Relaxed structures from a DFT study of the etch step HF(g) → F (on 1 Hf) + H (on 1 O) (HF splitting its H-F bond, starting over Hf and O) on aminated monoclinic HfO2(001), with 3.8 bridging NH2 and 3.8 bridging OH per nm²

They can include metastable forms and reference structures, such as a clean host or a free molecule. Learned potentials proposed many of the starting structures, and made any amorphous part.

A slab (FH25Hf32N8O64), relaxed in r2SCAN+rVV10 with the first 40 atoms held:
130
Lattice="10.179 0 0 0 10.3684 0 0 0 27.5" pbc="T T F"
H 9.373 1.047 6
H 4.284 1.05 6.001
H 4.287 6.232 6
H 9.374 6.232 6.001
H 3.098 2.048 6.49
H 8.188 2.046 6.488
H 3.101 7.231 6.486
H 8.187 7.23 6.488
N 3.767 1.36 6.815
N 8.857 1.359 6.814
N 3.769 6.543 6.813
N 8.856 6.543 6.815
O 4.429 3.962 7.258
O 9.518 3.962 7.258
O 4.428 9.146 7.258
O 9.518 9.146 7.258
H 0.518 0.019 7.366
H 5.608 0.019 7.365
H 0.519 5.203 7.365
H 5.607 5.203 7.37
O 1.145 0.739 7.639
O 6.234 0.739 7.64
O 1.146 5.925 7.638
O 6.234 5.923 7.642
Hf 2.993 4.974 8.156
Hf 8.082 4.974 8.157
Hf 2.992 10.159 8.157
Hf 8.082 10.158 8.157
Hf 5.071 2.413 8.383
Hf 10.161 2.412 8.382
Hf 5.071 7.597 8.383
Hf 10.16 7.596 8.383
O 1.775 3.385 8.637
O 6.864 3.384 8.637
O 1.775 8.568 8.637
O 6.864 8.569 8.637
O 3.574 1.24 9.471
O 8.664 1.239 9.47
O 3.574 6.424 9.47
O 8.663 6.423 9.471
O 4.04 3.896 9.769
O 9.128 3.895 9.77
O 4.044 9.082 9.773
O 9.124 9.082 9.779
O 0.777 1.694 10.332
O 5.878 1.685 10.328
O 0.782 6.88 10.326
O 5.871 6.875 10.323
Hf 2.464 2.774 10.649
Hf 7.558 2.775 10.659
Hf 2.465 7.962 10.653
Hf 7.547 7.967 10.66
Hf 4.714 0.217 11.116
Hf 9.783 0.223 11.115
Hf 4.693 5.408 11.101
Hf 9.788 5.408 11.104
O 1.324 4.308 11.35
O 6.406 4.296 11.357
O 1.322 9.492 11.352
O 6.417 9.482 11.396
O 3.136 1.331 12.043
O 3.129 6.519 12.041
O 8.213 6.523 12.042
O 8.205 1.334 12.087
O 3.618 3.839 12.319
O 8.713 3.837 12.316
O 3.63 9.022 12.324
O 8.715 9.034 12.347
O 0.338 0.859 13.008
O 5.442 0.873 13.026
O 0.328 6.046 13.009
O 5.439 6.061 12.992
Hf 7.159 4.965 13.238
Hf 2.046 4.948 13.255
Hf 2.052 10.118 13.257
Hf 7.167 10.138 13.322
Hf 4.257 2.386 13.696
Hf 9.376 2.385 13.734
Hf 4.299 7.581 13.712
Hf 9.375 7.599 13.727
O 0.884 3.468 14.008
O 5.949 3.496 14.025
O 0.919 8.609 13.993
O 5.999 8.647 14.038
O 2.693 1.263 14.595
O 2.721 6.447 14.598
O 7.802 6.459 14.604
O 7.77 1.279 14.74
O 3.178 3.924 14.894
O 8.254 3.949 14.861
O 3.193 9.106 14.883
O 8.316 9.13 14.952
O 4.943 1.807 15.714
O 10.061 1.825 15.681
O 4.976 6.971 15.727
O 10.065 6.974 15.74
Hf 6.696 2.821 15.902
Hf 1.681 2.748 15.985
Hf 1.698 7.903 15.953
Hf 6.786 7.927 15.977
Hf 3.729 0.196 16.209
Hf 3.755 5.383 16.215
Hf 8.851 5.378 16.201
Hf 8.911 0.253 16.39
O 0.554 9.597 16.57
O 0.526 4.438 16.69
O 5.627 4.463 16.701
O 5.559 9.564 16.674
H 1.151 5.154 16.983
H 6.263 5.189 16.982
H 1.113 10.281 17.013
O 2.33 1.227 17.126
O 2.326 6.385 17.13
O 7.412 6.356 17.127
H 6.14 10.261 17.059
O 7.116 1.2 17.247
N 8.09 3.721 17.483
N 2.951 8.991 17.543
N 2.996 3.814 17.555
N 8.009 8.956 17.567
H 8.833 3.087 17.772
H 8.719 8.288 17.849
H 3.64 3.103 17.878
H 3.621 8.311 17.882
H 7.46 1.429 18.119
F 9.46 0.991 18.171
H 7.623 4.031 18.328
H 2.416 9.296 18.349
H 2.474 4.12 18.368
H 7.531 9.206 18.426

A slab (FH25Hf32N8O64), relaxed in r2SCAN+rVV10 with the first 40 atoms held:
130
Lattice="10.179 0 0 0 10.3684 0 0 0 27.5" pbc="T T F"
H 9.373 1.047 6
H 4.284 1.05 6.001
H 4.287 6.232 6
H 9.374 6.232 6.001
H 3.098 2.048 6.49
H 8.188 2.046 6.488
H 3.101 7.231 6.486
H 8.187 7.23 6.488
N 3.767 1.36 6.815
N 8.857 1.359 6.814
N 3.769 6.543 6.813
N 8.856 6.543 6.815
O 4.429 3.962 7.258
O 9.518 3.962 7.258
O 4.428 9.146 7.258
O 9.518 9.146 7.258
H 0.518 0.019 7.366
H 5.608 0.019 7.365
H 0.519 5.203 7.365
H 5.607 5.203 7.37
O 1.145 0.739 7.639
O 6.234 0.739 7.64
O 1.146 5.925 7.638
O 6.234 5.923 7.642
Hf 2.993 4.974 8.156
Hf 8.082 4.974 8.157
Hf 2.992 10.159 8.157
Hf 8.082 10.158 8.157
Hf 5.071 2.413 8.383
Hf 10.161 2.412 8.382
Hf 5.071 7.597 8.383
Hf 10.16 7.596 8.383
O 1.775 3.385 8.637
O 6.864 3.384 8.637
O 1.775 8.568 8.637
O 6.864 8.569 8.637
O 3.574 1.24 9.471
O 8.664 1.239 9.47
O 3.574 6.424 9.47
O 8.663 6.423 9.471
O 4.04 3.893 9.765
O 9.128 3.895 9.767
O 4.044 9.085 9.775
O 9.125 9.081 9.779
O 0.78 1.691 10.329
O 5.872 1.689 10.337
O 0.783 6.881 10.323
O 5.87 6.88 10.325
Hf 2.467 2.772 10.651
Hf 7.557 2.775 10.655
Hf 2.465 7.965 10.653
Hf 7.546 7.971 10.663
Hf 4.713 0.214 11.125
Hf 9.787 0.222 11.113
Hf 4.701 5.401 11.094
Hf 9.782 5.413 11.101
O 1.321 4.308 11.342
O 6.412 4.297 11.353
O 1.324 9.492 11.359
O 6.422 9.494 11.389
O 3.133 6.515 12.033
O 8.209 6.525 12.043
O 3.13 1.329 12.066
O 8.209 1.334 12.077
O 3.617 3.831 12.312
O 8.713 3.839 12.312
O 3.627 9.022 12.327
O 8.72 9.037 12.351
O 0.347 0.869 12.999
O 5.435 6.041 12.985
O 0.332 6.058 12.995
O 5.43 0.857 13.051
Hf 2.051 4.967 13.227
Hf 7.157 4.958 13.248
Hf 2.05 10.124 13.27
Hf 7.176 10.14 13.328
Hf 4.254 2.382 13.716
Hf 9.356 2.381 13.716
Hf 4.319 7.571 13.699
Hf 9.364 7.598 13.733
O 0.88 3.485 14.004
O 5.939 3.486 14.028
O 0.925 8.608 13.996
O 6.022 8.625 14.003
O 2.721 6.45 14.587
O 7.805 6.453 14.601
O 2.678 1.252 14.668
O 7.786 1.299 14.702
O 3.166 3.942 14.865
O 8.253 3.945 14.861
O 3.215 9.094 14.882
O 8.318 9.146 14.965
O 10.084 1.81 15.647
O 4.899 1.838 15.748
O 4.985 6.95 15.693
O 10.08 6.948 15.723
Hf 1.647 2.799 15.895
Hf 6.699 2.796 15.924
Hf 1.694 7.889 15.937
Hf 6.767 7.993 15.998
Hf 3.871 0.084 16.213
Hf 3.767 5.391 16.191
Hf 8.819 5.391 16.208
Hf 8.885 0.283 16.44
O 0.524 9.526 16.575
O 5.573 9.567 16.586
O 0.532 4.443 16.661
O 5.617 4.463 16.721
H 1.151 5.159 16.964
H 6.251 5.192 16.991
H 1.06 10.187 17.048
H 6.453 0.439 17.059
O 2.349 6.387 17.13
O 7.404 6.389 17.133
O 2.297 1.187 17.193
O 7.11 1.186 17.199
N 8.095 3.712 17.47
N 2.976 3.767 17.507
N 2.977 8.997 17.579
N 8.002 8.997 17.609
H 8.796 3.03 17.756
H 3.718 3.143 17.804
H 3.621 8.286 17.908
H 8.675 8.323 17.957
F 9.68 1.023 18.116
H 2.165 1.328 18.135
H 7.585 3.945 18.316
H 2.508 4.102 18.341
H 2.387 9.223 18.372
H 7.475 9.313 18.416

A slab (FH25Hf32N8O64), relaxed in r2SCAN+rVV10 with the first 40 atoms held:
130
Lattice="10.179 0 0 0 10.3684 0 0 0 27.5" pbc="T T F"
H 9.373 1.047 6
H 4.284 1.05 6.001
H 4.287 6.232 6
H 9.374 6.232 6.001
H 3.098 2.048 6.49
H 8.188 2.046 6.488
H 3.101 7.231 6.486
H 8.187 7.23 6.488
N 3.767 1.36 6.815
N 8.857 1.359 6.814
N 3.769 6.543 6.813
N 8.856 6.543 6.815
O 4.429 3.962 7.258
O 9.518 3.962 7.258
O 4.428 9.146 7.258
O 9.518 9.146 7.258
H 0.518 0.019 7.366
H 5.608 0.019 7.365
H 0.519 5.203 7.365
H 5.607 5.203 7.37
O 1.145 0.739 7.639
O 6.234 0.739 7.64
O 1.146 5.925 7.638
O 6.234 5.923 7.642
Hf 2.993 4.974 8.156
Hf 8.082 4.974 8.157
Hf 2.992 10.159 8.157
Hf 8.082 10.158 8.157
Hf 5.071 2.413 8.383
Hf 10.161 2.412 8.382
Hf 5.071 7.597 8.383
Hf 10.16 7.596 8.383
O 1.775 3.385 8.637
O 6.864 3.384 8.637
O 1.775 8.568 8.637
O 6.864 8.569 8.637
O 3.574 1.24 9.471
O 8.664 1.239 9.47
O 3.574 6.424 9.47
O 8.663 6.423 9.471
O 4.039 3.895 9.769
O 9.128 3.894 9.77
O 4.04 9.084 9.78
O 9.125 9.079 9.781
O 0.789 1.678 10.317
O 5.872 1.689 10.336
O 0.789 6.868 10.307
O 5.871 6.878 10.328
Hf 2.465 2.771 10.651
Hf 7.556 2.777 10.657
Hf 2.462 7.96 10.651
Hf 7.547 7.968 10.668
Hf 4.711 0.218 11.126
Hf 9.784 0.224 11.11
Hf 4.701 5.403 11.099
Hf 9.78 5.417 11.101
O 1.311 4.293 11.356
O 6.408 4.297 11.364
O 1.31 9.469 11.381
O 6.417 9.487 11.392
O 3.136 6.518 12.03
O 3.13 1.332 12.062
O 8.213 1.333 12.06
O 8.209 6.522 12.05
O 3.617 3.835 12.315
O 8.71 3.845 12.323
O 3.621 9.024 12.339
O 8.72 9.038 12.359
O 0.363 0.9 12.981
O 5.425 0.856 13.049
O 5.428 6.044 13.007
O 0.362 6.103 12.961
Hf 2.055 4.973 13.23
Hf 7.146 4.945 13.266
Hf 2.044 10.13 13.268
Hf 7.174 10.14 13.325
Hf 4.267 2.393 13.717
Hf 9.354 2.38 13.717
Hf 4.319 7.588 13.709
Hf 9.369 7.587 13.742
O 0.852 3.532 14.038
O 5.949 3.466 14.029
O 6.015 8.635 14.027
O 0.886 8.676 14.07
O 7.794 1.296 14.649
O 2.739 6.46 14.584
O 7.791 6.46 14.612
O 2.669 1.271 14.655
O 3.164 3.95 14.861
O 8.251 3.933 14.884
O 3.207 9.116 14.907
O 8.305 9.14 14.984
O 10.084 1.79 15.656
O 10.119 6.852 15.654
O 4.975 7.003 15.746
O 4.869 1.844 15.778
Hf 1.629 2.83 15.907
Hf 6.727 2.744 15.973
Hf 1.695 7.874 15.954
Hf 6.789 7.954 15.996
Hf 3.733 0.176 16.22
Hf 3.78 5.387 16.196
Hf 8.831 5.363 16.218
Hf 8.854 0.275 16.443
O 5.56 9.653 16.607
O 0.52 4.425 16.739
O 5.628 4.466 16.696
O 0.4 9.307 16.728
H 6.192 0.031 16.89
H 1.148 5.146 17.014
H 6.257 5.179 16.989
O 7.215 1.184 17.123
O 2.347 6.374 17.13
O 7.437 6.399 17.14
O 2.241 1.242 17.223
N 8.077 3.749 17.527
N 3.008 3.79 17.491
N 2.97 9.008 17.575
N 7.918 9.004 17.642
H 0.579 9.563 17.639
H 1.46 0.978 17.748
H 3.699 3.103 17.768
H 8.746 3.056 17.853
H 3.664 8.321 17.854
H 8.537 8.31 18.043
F 9.873 0.878 18.137
H 7.557 4.037 18.349
H 2.511 4.057 18.333
H 2.487 9.259 18.431
H 7.362 9.37 18.407
